Relaxed structures: CuInSiTe4

In CuInSiTe4, every In atom was replaced by Sc or Sb. Each began in the structure of CuInSiTe4, and the atoms and the lattice relaxed within its symmetry.

CuInSiTe4 (I-4), relaxed in PBEsol+D3(BJ) (GPAW):
{"group": "I-4", "cell": {"a": 6.02, "c": 11.024}, "sites": [["Cu", "2a", 0, 0, 0], ["In", "2b", 0, 0, 0.5], ["Si", "2d", 0, 0.5, 0.75], ["Te", "8g", 0.221, 0.7572, 0.1419]]}

CuInSiTe4 (I-4), relaxed in B3LYP (VASP):
{"group": "I-4", "cell": {"a": 6.421, "c": 11.602}, "sites": [["Cu", "2a", 0, 0, 0], ["In", "2b", 0, 0, 0.5], ["Si", "2d", 0, 0.5, 0.75], ["Te", "8g", 0.228, 0.2467, 0.8639]]}

CuScSiTe4 (I-4), relaxed in PBEsol (our DFT code):
{"group": "I-4", "cell": {"a": 6.333, "c": 10.852}, "sites": [["Cu", "2a", 0, 0, 0], ["Sc", "2b", 0, 0, 0.5], ["Si", "2d", 0, 0.5, 0.75], ["Te", "8g", 0.2276, 0.2392, 0.8663]]}

CuScSiTe4 (I-4), relaxed in HSE06 (our DFT code):
{"group": "I-4", "cell": {"a": 6.451, "c": 11.033}, "sites": [["Cu", "2a", 0, 0, 0], ["Sc", "2b", 0, 0, 0.5], ["Si", "2d", 0, 0.5, 0.75], ["Te", "8g", 0.2231, 0.2507, 0.8677]]}

CuScSiTe4 (I-4), relaxed in LDA (CP2K):
{"group": "I-4", "cell": {"a": 6.2, "c": 11.08}, "sites": [["Cu", "2a", 0, 0, 0], ["Sc", "2b", 0, 0, 0.5], ["Si", "2d", 0, 0.5, 0.75], ["Te", "8g", 0.2324, 0.2372, 0.8656]]}

CuSbSiTe4 (I-4), unstable to distortion according to a learned potential, relaxed in PBEsol (our DFT code):
{"group": "I-4", "cell": {"a": 6.579, "c": 10.121}, "sites": [["Cu", "2a", 0, 0, 0], ["Sb", "2b", 0, 0, 0.5], ["Si", "2d", 0, 0.5, 0.75], ["Te", "8g", 0.2155, 0.2237, 0.8536]]}

CuSbSiTe4 (I-4), unstable to distortion according to a learned potential, relaxed in B3LYP (VASP):
{"group": "I-4", "cell": {"a": 6.63, "c": 11.465}, "sites": [["Cu", "2a", 0, 0, 0], ["Sb", "2b", 0, 0, 0.5], ["Si", "2d", 0, 0.5, 0.75], ["Te", "8g", 0.2102, 0.2409, 0.8605]]}

CuSbSiTe4 (I-4), unstable to distortion according to a learned potential, relaxed in HSE06 (our DFT code):
{"group": "I-4", "cell": {"a": 6.56, "c": 11.023}, "sites": [["Cu", "2a", 0, 0, 0], ["Sb", "2b", 0, 0, 0.5], ["Si", "2d", 0, 0.5, 0.75], ["Te", "8g", 0.2114, 0.2368, 0.8587]]}

CuSbSiTe4 (I-4), unstable to distortion according to a learned potential, relaxed in LDA (CP2K):
{"group": "I-4", "cell": {"a": 6.503, "c": 10.334}, "sites": [["Cu", "2a", 0, 0, 0], ["Sb", "2b", 0, 0, 0.5], ["Si", "2d", 0, 0.5, 0.75], ["Te", "8g", 0.2163, 0.2226, 0.854]]}
